Relaxed structures from a DFT study of an adlayer of CH3O on Mo(110)

They can include metastable forms and reference structures, such as a clean host or a free molecule. Learned potentials proposed many of the starting structures, and made any amorphous part.

A slab (C8H24Mo64O8), relaxed in rev-vdW-DF2 with the first 32 atoms held:
104
Lattice="10.9074 0 0 -3.6358 10.2836 0 0 0 25" pbc="T T F"
Mo 0 0 6
Mo 2.727 0 6
Mo 5.454 0 6
Mo 8.181 0 6
Mo -0.909 2.571 6
Mo 1.818 2.571 6
Mo 4.545 2.571 6
Mo 7.272 2.571 6
Mo -1.818 5.142 6
Mo 0.909 5.142 6
Mo 3.636 5.142 6
Mo 6.363 5.142 6
Mo -2.727 7.713 6
Mo 0 7.713 6
Mo 2.727 7.713 6
Mo 5.454 7.713 6
Mo 0.909 1.285 8.226
Mo 3.636 1.285 8.226
Mo 6.363 1.285 8.226
Mo 9.089 1.285 8.226
Mo 0 3.856 8.226
Mo 2.727 3.856 8.226
Mo 5.454 3.856 8.226
Mo 8.181 3.856 8.226
Mo -0.909 6.427 8.226
Mo 1.818 6.427 8.226
Mo 4.545 6.427 8.226
Mo 7.272 6.427 8.226
Mo -1.818 8.998 8.226
Mo 0.909 8.998 8.226
Mo 3.636 8.998 8.226
Mo 6.363 8.998 8.226
Mo 7.29 2.558 10.434
Mo 3.654 5.129 10.434
Mo 0.018 7.7 10.434
Mo -3.617 10.271 10.434
Mo -0.894 2.566 10.473
Mo 1.82 2.569 10.473
Mo 4.555 2.558 10.473
Mo -1.815 5.14 10.473
Mo 0.919 5.129 10.473
Mo 6.378 5.136 10.473
Mo -2.717 7.7 10.473
Mo 2.742 7.707 10.473
Mo 5.456 7.711 10.473
Mo -0.893 10.278 10.473
Mo 1.82 10.282 10.473
Mo 4.555 10.271 10.473
Mo 3.62 1.297 12.59
Mo 9.063 1.304 12.584
Mo -0.016 3.867 12.59
Mo 5.427 3.875 12.584
Mo 1.791 6.446 12.584
Mo 7.256 6.439 12.589
Mo -1.845 9.017 12.584
Mo 3.62 9.009 12.59
Mo 0.96 1.133 12.716
Mo 6.523 1.287 12.716
Mo 8.233 3.704 12.717
Mo 2.888 3.857 12.716
Mo 4.596 6.275 12.716
Mo -0.748 6.429 12.716
Mo 0.961 8.846 12.717
Mo 6.523 8.999 12.716
O 4.937 0.366 14.013
O 1.3 2.936 14.012
O 8.572 5.508 14.012
O 4.936 8.078 14.012
O 10.198 0.5 14.179
O 6.564 3.073 14.179
O 2.927 5.641 14.178
O -0.707 8.215 14.179
C 5.111 0.254 15.429
C 1.465 2.814 15.429
C 8.744 5.397 15.429
C 5.102 7.957 15.429
C 9.818 0.765 15.527
C 6.191 3.347 15.528
C 2.548 5.905 15.528
C -1.079 8.489 15.528
H 8.794 0.396 15.705
H 6.095 0.658 15.712
H 1.414 1.752 15.716
H 9.826 1.851 15.711
H 5.17 2.976 15.715
H 2.454 3.204 15.718
H 8.707 4.336 15.722
H 6.197 4.435 15.701
H 1.525 5.535 15.707
H -1.179 5.801 15.713
H 5.052 6.895 15.716
H 2.555 6.992 15.712
H -2.1 8.119 15.716
H 6.089 8.348 15.718
H 1.439 9.476 15.721
H -1.073 9.578 15.702
H 4.317 0.811 15.953
H 0.676 3.378 15.952
H 7.951 5.955 15.952
H 4.312 8.52 15.952
H 10.52 0.264 16.22
H 6.9 2.854 16.219
H 3.252 5.405 16.219
H -0.37 7.997 16.219

A slab (C8H24Mo64O8), relaxed in rev-vdW-DF2 with the first 32 atoms held:
104
Lattice="10.9074 0 0 -3.6358 10.2836 0 0 0 25" pbc="T T F"
Mo 0 0 6
Mo 2.727 0 6
Mo 5.454 0 6
Mo 8.181 0 6
Mo -0.909 2.571 6
Mo 1.818 2.571 6
Mo 4.545 2.571 6
Mo 7.272 2.571 6
Mo -1.818 5.142 6
Mo 0.909 5.142 6
Mo 3.636 5.142 6
Mo 6.363 5.142 6
Mo -2.727 7.713 6
Mo 0 7.713 6
Mo 2.727 7.713 6
Mo 5.454 7.713 6
Mo 0.909 1.285 8.226
Mo 3.636 1.285 8.226
Mo 6.363 1.285 8.226
Mo 9.089 1.285 8.226
Mo 0 3.856 8.226
Mo 2.727 3.856 8.226
Mo 5.454 3.856 8.226
Mo 8.181 3.856 8.226
Mo -0.909 6.427 8.226
Mo 1.818 6.427 8.226
Mo 4.545 6.427 8.226
Mo 7.272 6.427 8.226
Mo -1.818 8.998 8.226
Mo 0.909 8.998 8.226
Mo 3.636 8.998 8.226
Mo 6.363 8.998 8.226
Mo -0.897 2.558 10.469
Mo 1.828 2.564 10.454
Mo 4.557 2.558 10.468
Mo 7.282 2.563 10.453
Mo -1.812 5.138 10.46
Mo 0.925 5.135 10.469
Mo 3.642 5.137 10.46
Mo 6.379 5.135 10.468
Mo -2.715 7.7 10.468
Mo 0.01 7.705 10.453
Mo 2.739 7.7 10.469
Mo 5.464 7.705 10.454
Mo -3.63 10.279 10.46
Mo -0.893 10.276 10.468
Mo 1.824 10.279 10.46
Mo 4.561 10.276 10.469
Mo 3.61 1.304 12.602
Mo 9.063 1.304 12.602
Mo -0.028 3.876 12.57
Mo 5.426 3.876 12.57
Mo 1.792 6.445 12.603
Mo 7.246 6.445 12.602
Mo -1.846 9.018 12.57
Mo 3.608 9.018 12.57
Mo 1.052 1.219 12.719
Mo 6.507 1.222 12.719
Mo 2.836 3.744 12.719
Mo 8.288 3.742 12.719
Mo -0.765 6.364 12.719
Mo 4.687 6.361 12.719
Mo 1.016 8.884 12.719
Mo 6.472 8.886 12.719
O 4.884 0.402 14.071
O 10.335 0.404 14.074
O 1.131 3.055 14.131
O 6.584 3.056 14.133
O 3.064 5.545 14.074
O 8.52 5.544 14.071
O -0.689 8.198 14.134
O 4.766 8.197 14.132
C 5.023 0.3 15.489
C 10.474 0.3 15.492
C 0.768 3.31 15.486
C 6.222 3.311 15.488
C 3.209 5.441 15.491
C 8.665 5.441 15.489
C -1.058 8.456 15.487
C 4.397 8.455 15.485
H -0.251 2.938 15.675
H 5.203 2.939 15.677
H 0.78 4.394 15.677
H 6.233 4.396 15.679
H -2.077 8.084 15.673
H 3.377 8.082 15.671
H -1.048 9.541 15.676
H 4.407 9.54 15.674
H 0.547 0.696 15.799
H 6.002 0.696 15.796
H 3.161 4.384 15.793
H 8.617 4.384 15.791
H -1.263 5.84 15.793
H 4.188 5.841 15.795
H 1.334 9.527 15.792
H 6.786 9.527 15.794
H 4.221 0.868 15.99
H 9.673 0.869 15.992
H 2.407 6.007 15.995
H 7.863 6.006 15.992
H 1.482 2.804 16.164
H 6.935 2.805 16.166
H -0.347 7.952 16.169
H 5.107 7.951 16.167

A slab (C8H24Mo64O8), relaxed in rev-vdW-DF2 with the first 32 atoms held:
104
Lattice="10.9074 0 0 -3.6358 10.2836 0 0 0 25" pbc="T T F"
Mo 0 0 6
Mo 2.727 0 6
Mo 5.454 0 6
Mo 8.181 0 6
Mo -0.909 2.571 6
Mo 1.818 2.571 6
Mo 4.545 2.571 6
Mo 7.272 2.571 6
Mo -1.818 5.142 6
Mo 0.909 5.142 6
Mo 3.636 5.142 6
Mo 6.363 5.142 6
Mo -2.727 7.713 6
Mo 0 7.713 6
Mo 2.727 7.713 6
Mo 5.454 7.713 6
Mo 0.909 1.285 8.226
Mo 3.636 1.285 8.226
Mo 6.363 1.285 8.226
Mo 9.089 1.285 8.226
Mo 0 3.856 8.226
Mo 2.727 3.856 8.226
Mo 5.454 3.856 8.226
Mo 8.181 3.856 8.226
Mo -0.909 6.427 8.226
Mo 1.818 6.427 8.226
Mo 4.545 6.427 8.226
Mo 7.272 6.427 8.226
Mo -1.818 8.998 8.226
Mo 0.909 8.998 8.226
Mo 3.636 8.998 8.226
Mo 6.363 8.998 8.226
Mo 7.285 2.563 10.447
Mo -1.791 5.121 10.442
Mo 3.645 5.129 10.43
Mo -3.621 10.27 10.43
Mo -0.889 2.551 10.464
Mo 1.805 2.577 10.477
Mo 4.551 2.562 10.474
Mo 0.896 5.124 10.511
Mo 6.368 5.141 10.453
Mo -2.707 7.698 10.46
Mo 0.003 7.709 10.456
Mo 2.743 7.705 10.47
Mo 5.463 7.704 10.471
Mo -0.896 10.28 10.472
Mo 1.822 10.282 10.477
Mo 4.552 10.266 10.472
Mo 7.355 6.368 12.533
Mo 1.841 6.496 12.542
Mo 3.608 1.317 12.59
Mo 9.068 1.272 12.57
Mo 8.199 3.73 12.624
Mo 5.426 3.897 12.591
Mo -1.858 9.002 12.588
Mo 3.627 9.017 12.607
Mo 0.965 1.149 12.702
Mo 6.51 1.238 12.728
Mo -0.087 3.917 12.713
Mo 2.881 3.861 12.711
Mo 4.599 6.295 12.712
Mo 0.989 8.883 12.709
Mo 6.509 9.003 12.712
Mo -0.874 6.409 12.756
O 4.896 0.419 14.047
O 1.324 2.894 14.02
O 4.969 8.057 14.014
O 6.629 3.086 14.129
O -0.679 8.193 14.142
O 10.214 0.476 14.169
O 2.941 5.646 14.154
O -0.324 5.197 14.445
C 1.574 2.763 15.426
H 8.717 5.449 15.353
C 5.173 7.917 15.427
C 4.993 0.344 15.472
C 9.875 0.713 15.533
C 6.471 3.396 15.511
C -1.203 4.984 15.539
C 2.602 5.898 15.52
C -1.025 8.29 15.522
H 2.597 3.106 15.648
H 8.846 0.369 15.727
H 1.491 1.704 15.716
H 9.924 1.792 15.747
H -1.367 3.903 15.698
H 6.614 4.479 15.662
H 1.582 5.536 15.71
H 5.12 6.853 15.701
H 2.632 6.983 15.712
H -1.997 7.796 15.691
H 6.174 8.291 15.691
H 5.947 0.783 15.802
H 5.456 3.123 15.846
H -1.112 9.349 15.813
H 1.333 9.574 15.789
H 4.155 0.889 15.937
H 0.853 3.364 15.998
H 4.404 8.484 15.975
H 7.22 2.838 16.101
H -0.249 7.795 16.132
H 10.58 0.173 16.192
H 3.321 5.383 16.182
H -0.768 5.421 16.46

A slab (C8H24Mo64O8), relaxed in rev-vdW-DF2 with the first 32 atoms held:
104
Lattice="10.9074 0 0 -3.6358 10.2836 0 0 0 25" pbc="T T F"
Mo 0 0 6
Mo 2.727 0 6
Mo 5.454 0 6
Mo 8.181 0 6
Mo -0.909 2.571 6
Mo 1.818 2.571 6
Mo 4.545 2.571 6
Mo 7.272 2.571 6
Mo -1.818 5.142 6
Mo 0.909 5.142 6
Mo 3.636 5.142 6
Mo 6.363 5.142 6
Mo -2.727 7.713 6
Mo 0 7.713 6
Mo 2.727 7.713 6
Mo 5.454 7.713 6
Mo 0.909 1.285 8.226
Mo 3.636 1.285 8.226
Mo 6.363 1.285 8.226
Mo 9.089 1.285 8.226
Mo 0 3.856 8.226
Mo 2.727 3.856 8.226
Mo 5.454 3.856 8.226
Mo 8.181 3.856 8.226
Mo -0.909 6.427 8.226
Mo 1.818 6.427 8.226
Mo 4.545 6.427 8.226
Mo 7.272 6.427 8.226
Mo -1.818 8.998 8.226
Mo 0.909 8.998 8.226
Mo 3.636 8.998 8.226
Mo 6.363 8.998 8.226
Mo 0.011 0.007 10.423
Mo 7.289 2.564 10.436
Mo 3.632 5.129 10.424
Mo 0.012 7.699 10.435
Mo -0.894 2.568 10.47
Mo 1.819 2.57 10.475
Mo 4.559 2.556 10.478
Mo 0.917 5.129 10.47
Mo 6.377 5.149 10.496
Mo 9.086 5.145 10.476
Mo 2.739 7.696 10.456
Mo 5.463 7.706 10.473
Mo 8.179 7.697 10.496
Mo -0.89 10.275 10.478
Mo 1.826 10.277 10.466
Mo 4.564 10.278 10.456
Mo 3.607 9.018 12.491
Mo 3.632 1.288 12.59
Mo 9.047 1.295 12.595
Mo -0.025 3.872 12.586
Mo 5.411 3.877 12.585
Mo 1.794 6.464 12.596
Mo 7.235 6.454 12.647
Mo -1.851 9.031 12.585
Mo 0.959 1.147 12.718
Mo 6.52 1.306 12.726
Mo 8.248 3.732 12.709
Mo 2.874 3.856 12.719
Mo 4.565 6.256 12.737
Mo -0.769 6.404 12.709
Mo 0.941 8.842 12.726
Mo 6.531 9.036 12.737
O 4.959 0.35 14.019
O 1.281 2.949 14.015
O 8.581 5.501 14.06
O 5.88 7.41 14.085
O 10.181 0.472 14.187
O 6.563 3.057 14.166
O 2.946 5.664 14.185
O -0.695 8.223 14.169
C 5.125 0.232 15.436
C 1.38 2.877 15.44
C 6.24 3.283 15.534
C 8.837 5.328 15.458
C 5.844 7.433 15.508
C -1.023 8.463 15.533
C 9.802 0.582 15.555
C 2.717 5.965 15.557
H 8.817 0.106 15.705
H 6.11 0.63 15.725
H 5.211 2.945 15.74
H 8.821 4.254 15.704
H -1.071 5.723 15.701
H 2.842 7.05 15.723
H -1.052 9.548 15.728
H 1.452 9.454 15.723
H 9.722 1.645 15.839
H 1.266 1.832 15.767
H 2.372 3.235 15.758
H 6.299 4.36 15.755
H 1.687 5.688 15.835
H -2.019 8.048 15.755
H 4.984 8.037 15.843
H 0.595 3.497 15.903
H 5.734 6.407 15.896
H 6.772 7.88 15.901
H 4.331 0.788 15.96
H 8.079 5.853 16.06
H 10.558 0.085 16.19
H 6.95 2.737 16.182
H 3.434 5.406 16.185
H -0.273 7.984 16.189

A slab (C10H30Mo64O10), relaxed in rev-vdW-DF2 with the first 32 atoms held:
114
Lattice="10.9074 0 0 -3.6358 10.2836 0 0 0 25" pbc="T T F"
Mo 0 0 6
Mo 2.727 0 6
Mo 5.454 0 6
Mo 8.181 0 6
Mo -0.909 2.571 6
Mo 1.818 2.571 6
Mo 4.545 2.571 6
Mo 7.272 2.571 6
Mo -1.818 5.142 6
Mo 0.909 5.142 6
Mo 3.636 5.142 6
Mo 6.363 5.142 6
Mo -2.727 7.713 6
Mo 0 7.713 6
Mo 2.727 7.713 6
Mo 5.454 7.713 6
Mo 0.909 1.285 8.226
Mo 3.636 1.285 8.226
Mo 6.363 1.285 8.226
Mo 9.089 1.285 8.226
Mo 0 3.856 8.226
Mo 2.727 3.856 8.226
Mo 5.454 3.856 8.226
Mo 8.181 3.856 8.226
Mo -0.909 6.427 8.226
Mo 1.818 6.427 8.226
Mo 4.545 6.427 8.226
Mo 7.272 6.427 8.226
Mo -1.818 8.998 8.226
Mo 0.909 8.998 8.226
Mo 3.636 8.998 8.226
Mo 6.363 8.998 8.226
Mo -0.887 2.553 10.442
Mo 3.649 5.133 10.428
Mo 2.723 7.716 10.429
Mo 5.46 7.702 10.43
Mo -3.614 10.255 10.448
Mo 4.551 10.281 10.45
Mo 2.719 0.006 10.472
Mo 1.811 2.549 10.498
Mo 4.563 2.551 10.45
Mo 7.274 2.574 10.497
Mo -1.799 5.131 10.502
Mo 0.905 5.142 10.463
Mo 6.389 5.127 10.517
Mo -2.701 7.694 10.451
Mo 0.015 7.706 10.458
Mo 1.832 10.278 10.46
Mo 2.778 3.9 12.526
Mo 4.504 6.465 12.502
Mo 0.921 9.006 12.535
Mo 9.166 1.151 12.612
Mo 6.38 8.959 12.562
Mo 0.858 1.325 12.687
Mo 3.83 1.29 12.718
Mo 6.349 1.305 12.707
Mo 8.372 3.728 12.675
Mo 5.406 3.802 12.742
Mo 1.876 6.289 12.663
Mo -0.935 6.429 12.693
Mo 7.302 6.486 12.728
Mo -1.742 8.834 12.706
Mo 3.805 8.991 12.682
Mo 0.053 3.78 12.76
O 2.282 0.298 13.994
O 2.155 8.143 14.033
O 6.808 2.993 14.097
O 8.539 5.48 14.113
O 5.645 5.658 14.101
O 7.648 0.35 14.156
O 3.801 3.002 14.206
O 0.418 5.559 14.155
O 7.549 8.284 14.233
O 0.666 2.602 14.444
H 3.963 5.824 15.307
C 5.017 6.141 15.292
H 5.021 7.241 15.282
C 2.579 0.142 15.385
C 1.789 8.427 15.38
H 10.436 1.243 15.508
C -0.181 2.305 15.534
H 9.796 2.901 15.499
C 6.713 2.994 15.517
C 0.742 5.49 15.545
C 8.549 5.658 15.525
H 1.805 9.513 15.545
C 7.837 0.126 15.551
H 3.604 0.488 15.577
C 3.46 3.12 15.588
H 0.765 8.076 15.567
C 7.316 8.667 15.584
H 2.385 2.937 15.709
H 1.833 5.58 15.67
H -1.111 9.361 15.655
H 4.498 9.362 15.714
H 7.268 9.761 15.662
H 6.035 2.192 15.842
H -1.8 6.572 15.774
H 8.629 0.779 15.94
H 6.321 3.955 15.871
H 7.524 5.753 15.908
H 1.874 0.719 15.999
H 7.707 2.826 15.956
H 3.701 4.122 15.963
H 0.424 4.531 15.964
H 9.034 4.797 16.008
H 6.368 8.255 15.954
H 6.917 0.325 16.118
H 0.252 6.298 16.104
H 2.488 7.931 16.078
H 4.029 2.389 16.184
H 5.531 5.77 16.2
H -2.782 8.299 16.236
H 0.339 2.502 16.496

A slab (C10H30Mo64O10), relaxed in rev-vdW-DF2 with the first 32 atoms held:
114
Lattice="10.9074 0 0 -3.6358 10.2836 0 0 0 25" pbc="T T F"
Mo 0 0 6
Mo 2.727 0 6
Mo 5.454 0 6
Mo 8.181 0 6
Mo -0.909 2.571 6
Mo 1.818 2.571 6
Mo 4.545 2.571 6
Mo 7.272 2.571 6
Mo -1.818 5.142 6
Mo 0.909 5.142 6
Mo 3.636 5.142 6
Mo 6.363 5.142 6
Mo -2.727 7.713 6
Mo 0 7.713 6
Mo 2.727 7.713 6
Mo 5.454 7.713 6
Mo 0.909 1.285 8.226
Mo 3.636 1.285 8.226
Mo 6.363 1.285 8.226
Mo 9.089 1.285 8.226
Mo 0 3.856 8.226
Mo 2.727 3.856 8.226
Mo 5.454 3.856 8.226
Mo 8.181 3.856 8.226
Mo -0.909 6.427 8.226
Mo 1.818 6.427 8.226
Mo 4.545 6.427 8.226
Mo 7.272 6.427 8.226
Mo -1.818 8.998 8.226
Mo 0.909 8.998 8.226
Mo 3.636 8.998 8.226
Mo 6.363 8.998 8.226
Mo -0.889 2.552 10.441
Mo 3.653 5.133 10.431
Mo 2.724 7.715 10.431
Mo 5.455 7.701 10.429
Mo 2.718 0.009 10.472
Mo 1.806 2.552 10.499
Mo 4.565 2.553 10.45
Mo 7.273 2.576 10.501
Mo -1.794 5.133 10.496
Mo 0.902 5.147 10.461
Mo 6.392 5.132 10.52
Mo -2.7 7.697 10.451
Mo 0.014 7.71 10.454
Mo -3.613 10.256 10.453
Mo 1.831 10.279 10.457
Mo 4.548 10.278 10.453
Mo 2.773 3.9 12.516
Mo 4.501 6.465 12.521
Mo 0.917 9.007 12.532
Mo 9.167 1.146 12.605
Mo 6.382 8.951 12.56
Mo 0.856 1.336 12.691
Mo 3.828 1.284 12.713
Mo 6.345 1.296 12.712
Mo 8.366 3.727 12.662
Mo 1.879 6.296 12.658
Mo -0.948 6.438 12.692
Mo 7.286 6.457 12.699
Mo -1.742 8.844 12.714
Mo 3.801 8.982 12.685
Mo 0.044 3.778 12.77
Mo 5.408 3.799 12.758
O 2.28 0.324 14.004
O 6.833 2.98 14.091
O 8.539 5.529 14.124
O 0.422 5.556 14.149
O 5.654 5.635 14.095
O 2.113 8.14 14.056
O 7.622 0.32 14.171
O 3.803 3.018 14.191
O 7.558 8.362 14.249
O 0.57 2.595 14.476
H 9.68 1.758 15.076
H 4.038 6.163 15.297
C 2.594 0.221 15.397
C 5.138 6.078 15.354
C 1.654 8.421 15.377
C -0.38 2.341 15.485
C 6.84 2.98 15.513
C 0.836 5.481 15.517
C 8.56 5.81 15.52
H 0.631 8.035 15.502
C 7.268 8.92 15.524
H 1.631 9.508 15.537
H 7.342 10.016 15.484
C 7.717 0.006 15.56
H 3.618 0.588 15.566
C 3.44 3.208 15.56
H 1.87 5.846 15.608
H 5.546 7.067 15.588
H 2.396 2.899 15.7
H -1.794 6.747 15.696
H 4.174 9.199 15.684
H -1.088 9.453 15.71
H 3.536 4.264 15.833
H 6.243 8.672 15.835
H 6.061 2.3 15.888
H 7.821 2.647 15.878
H -0.794 3.277 15.902
H 6.648 3.991 15.892
H 0.818 4.439 15.851
H 7.54 5.932 15.909
H 8.606 0.48 16.002
H 1.893 0.817 15.995
H 6.828 0.349 16.106
H 9.053 4.986 16.058
H 2.321 7.954 16.124
H 4.095 2.61 16.216
H 5.401 5.372 16.162
H 0.187 6.09 16.161
H 0.081 1.774 16.321
H -2.94 8.527 16.285

A slab (C10H30Mo64O10), relaxed in rev-vdW-DF2 with the first 32 atoms held:
114
Lattice="10.9074 0 0 -3.6358 10.2836 0 0 0 25" pbc="T T F"
Mo 0 0 6
Mo 2.727 0 6
Mo 5.454 0 6
Mo 8.181 0 6
Mo -0.909 2.571 6
Mo 1.818 2.571 6
Mo 4.545 2.571 6
Mo 7.272 2.571 6
Mo -1.818 5.142 6
Mo 0.909 5.142 6
Mo 3.636 5.142 6
Mo 6.363 5.142 6
Mo -2.727 7.713 6
Mo 0 7.713 6
Mo 2.727 7.713 6
Mo 5.454 7.713 6
Mo 0.909 1.285 8.226
Mo 3.636 1.285 8.226
Mo 6.363 1.285 8.226
Mo 9.089 1.285 8.226
Mo 0 3.856 8.226
Mo 2.727 3.856 8.226
Mo 5.454 3.856 8.226
Mo 8.181 3.856 8.226
Mo -0.909 6.427 8.226
Mo 1.818 6.427 8.226
Mo 4.545 6.427 8.226
Mo 7.272 6.427 8.226
Mo -1.818 8.998 8.226
Mo 0.909 8.998 8.226
Mo 3.636 8.998 8.226
Mo 6.363 8.998 8.226
Mo -0.894 2.553 10.441
Mo 3.65 5.135 10.431
Mo 2.714 7.718 10.441
Mo 5.452 7.712 10.443
Mo -3.605 10.247 10.441
Mo 4.532 10.276 10.446
Mo 2.721 0.004 10.466
Mo 1.817 2.547 10.497
Mo 4.578 2.552 10.451
Mo 7.259 2.59 10.482
Mo -1.804 5.131 10.502
Mo 0.901 5.134 10.461
Mo 6.385 5.135 10.518
Mo -2.708 7.695 10.45
Mo 0.01 7.704 10.465
Mo 1.838 10.276 10.468
Mo 9.206 1.267 12.503
Mo 2.78 3.893 12.528
Mo 4.493 6.46 12.503
Mo 0.885 8.985 12.532
Mo 6.321 9.014 12.58
Mo 0.911 1.322 12.688
Mo 3.859 1.303 12.695
Mo 8.353 3.747 12.695
Mo 1.872 6.269 12.665
Mo -0.954 6.411 12.696
Mo 7.299 6.513 12.736
Mo -1.789 8.825 12.7
Mo 3.778 9.037 12.728
Mo 6.412 1.278 12.752
Mo 0.06 3.784 12.765
Mo 5.418 3.794 12.755
O 2.338 0.275 13.974
O 2.087 8.045 14.01
O 6.8 2.962 14.127
O 0.393 5.532 14.142
O 8.517 5.477 14.122
O 5.633 5.648 14.098
O 3.832 2.986 14.196
O 7.519 8.289 14.223
O 7.04 0.05 14.378
O 0.701 2.581 14.444
H 8.86 0.581 15.241
H 3.929 5.783 15.275
C 4.983 6.103 15.288
H 4.988 7.203 15.306
C 2.645 0.089 15.362
C 1.815 8.271 15.392
C 7.917 0.059 15.482
H 3.695 0.364 15.537
H 9.804 2.702 15.486
C 6.71 2.927 15.547
C 0.644 5.405 15.542
C 8.489 5.613 15.54
C -0.086 2.274 15.574
C 3.501 3.068 15.584
H 0.754 8.063 15.592
C 7.33 8.615 15.594
H -1.111 9.313 15.624
H 2.019 9.319 15.64
H -0.197 1.185 15.684
H 2.422 2.915 15.701
H 1.719 5.222 15.698
H 7.274 9.705 15.715
H -1.794 6.467 15.84
H 4.534 9.307 15.764
H 6.057 2.098 15.854
H 6.299 3.872 15.925
H 7.462 5.783 15.886
H 1.989 0.706 15.991
H 7.712 2.771 15.975
H 3.78 4.048 15.991
H 0.08 4.566 15.956
H 8.88 4.699 16.01
H 2.447 7.611 16.012
H 6.399 8.178 15.979
H 0.349 6.315 16.077
H 4.046 2.298 16.151
H 5.481 5.709 16.196
H -2.742 8.234 16.202
H 7.44 0.538 16.358
H 0.393 2.658 16.499

A slab (C10H30Mo64O10), relaxed in rev-vdW-DF2 with the first 32 atoms held:
114
Lattice="10.9074 0 0 -3.6358 10.2836 0 0 0 25" pbc="T T F"
Mo 0 0 6
Mo 2.727 0 6
Mo 5.454 0 6
Mo 8.181 0 6
Mo -0.909 2.571 6
Mo 1.818 2.571 6
Mo 4.545 2.571 6
Mo 7.272 2.571 6
Mo -1.818 5.142 6
Mo 0.909 5.142 6
Mo 3.636 5.142 6
Mo 6.363 5.142 6
Mo -2.727 7.713 6
Mo 0 7.713 6
Mo 2.727 7.713 6
Mo 5.454 7.713 6
Mo 0.909 1.285 8.226
Mo 3.636 1.285 8.226
Mo 6.363 1.285 8.226
Mo 9.089 1.285 8.226
Mo 0 3.856 8.226
Mo 2.727 3.856 8.226
Mo 5.454 3.856 8.226
Mo 8.181 3.856 8.226
Mo -0.909 6.427 8.226
Mo 1.818 6.427 8.226
Mo 4.545 6.427 8.226
Mo 7.272 6.427 8.226
Mo -1.818 8.998 8.226
Mo 0.909 8.998 8.226
Mo 3.636 8.998 8.226
Mo 6.363 8.998 8.226
Mo 2.714 0.003 10.45
Mo 8.194 0.008 10.448
Mo -0.906 2.559 10.433
Mo -1.79 5.127 10.428
Mo 2.757 7.709 10.429
Mo 5.457 7.72 10.445
Mo 1.807 2.562 10.519
Mo 4.54 2.574 10.465
Mo 7.248 2.595 10.482
Mo 0.902 5.139 10.488
Mo 3.664 5.12 10.471
Mo 6.382 5.132 10.485
Mo -2.7 7.691 10.471
Mo -0.009 7.692 10.493
Mo -3.608 10.264 10.451
Mo 1.832 10.275 10.462
Mo 6.303 1.283 12.532
Mo 2.794 3.881 12.534
Mo 0.918 9.035 12.529
Mo 9.118 1.143 12.589
Mo 8.221 3.816 12.644
Mo 4.513 6.428 12.601
Mo 7.377 6.435 12.571
Mo 6.359 8.964 12.573
Mo 3.724 1.188 12.663
Mo 0.828 1.333 12.703
Mo -0.112 3.798 12.731
Mo 1.979 6.409 12.669
Mo -0.899 6.47 12.727
Mo 3.718 8.905 12.743
Mo -1.703 8.999 12.763
Mo 5.578 3.975 12.901
O 0.53 5.449 14.025
O 2.113 0.386 14.128
O 7.577 0.487 14.063
O 4.005 2.876 14.073
O 2.109 8.241 14.111
O 7.082 7.905 14.239
O 0.556 2.636 14.4
O 7.101 3.486 14.429
O 5.123 5.544 14.399
O -0.987 7.761 14.417
H 5.237 8.044 15.187
H 3.354 4.976 15.348
H 9.674 2.92 15.421
C 0.705 5.275 15.434
C 6.317 8.033 15.426
C 1.982 0.278 15.54
C 7.584 0.716 15.476
H 10.334 1.264 15.486
C -0.306 2.334 15.49
C 4.125 2.568 15.464
H 6.991 5.244 15.547
C 4.26 5.576 15.52
C 1.848 8.598 15.466
H 1.67 9.681 15.53
H 4.288 1.486 15.587
C 7.329 4.201 15.633
H 1.378 4.423 15.6
H -2.06 6.432 15.61
H 8.131 1.636 15.698
H 3.934 6.609 15.718
C -1.534 7.396 15.678
H 6.557 0.836 15.848
H 0.945 8.087 15.816
H -2.593 10.046 15.786
H 4.985 3.096 15.891
H 8.403 4.201 15.881
H -0.264 5.062 15.907
H 1.143 6.178 15.873
H 6.563 8.987 15.929
H -0.805 9.986 15.94
H 1.962 1.274 15.995
H 3.212 2.864 16.003
H 4.428 10.146 15.982
H 6.528 7.2 16.12
H -2.24 8.142 16.05
H 2.707 8.327 16.104
H 0.193 2.573 16.45
H 4.786 5.201 16.419
H -0.726 7.304 16.426
H 6.793 3.718 16.474
